Relaxed crystal structures

Sr6La2Al5Ta3O24 (R-3m), relaxed in HSE06:
{"group": "R-3m", "cell": {"a": 10.944, "c": 13.4}, "sites": [["Al", "3a", 0, 0, 0], ["Al", "3b", 0, 0, 0.5], ["Al", "9d", 0.5, 0, 0.5], ["Ta", "9e", 0.5, 0, 0], ["La", "6c", 0, 0, 0.2352], ["Sr", "18h", 0.1614, 0.8386, 0.0794], ["O", "18h", 0.9178, 0.0822, 0.0867], ["O", "18h", 0.0817, 0.9183, 0.4166], ["O", "36i", 0.2492, 0.2459, 0.2486]]}

BaSrMgWO6 (P4/nmm), relaxed in HSE06:
{"group": "P4/nmm", "origin": 2, "cell": {"a": 5.661, "c": 8.004}, "sites": [["Ba", "2a", 0.75, 0.25, 0], ["Sr", "2b", 0.75, 0.25, 0.5], ["Mg", "2c", 0.25, 0.25, 0.2519], ["W", "2c", 0.25, 0.25, 0.7427], ["O", "2c", 0.25, 0.25, 0.5068], ["O", "2c", 0.25, 0.25, 0.9847], ["O", "8j", 0.5108, 0.5108, 0.2576]]}

Ba3SrNb2O9 (P63/m), relaxed in HSE06:
{"group": "P6_3/m", "cell": {"a": 6.062, "c": 15.531}, "sites": [["Ba", "2a", 0, 0, 0.25], ["Ba", "4f", "1/3", "2/3", 0.1238], ["Sr", "2b", 0, 0, 0], ["Nb", "4f", "1/3", "2/3", 0.6543], ["O", "6h", 0.4736, 0.0444, 0.25], ["O", "12i", 0.1143, 0.3558, 0.5998]]}
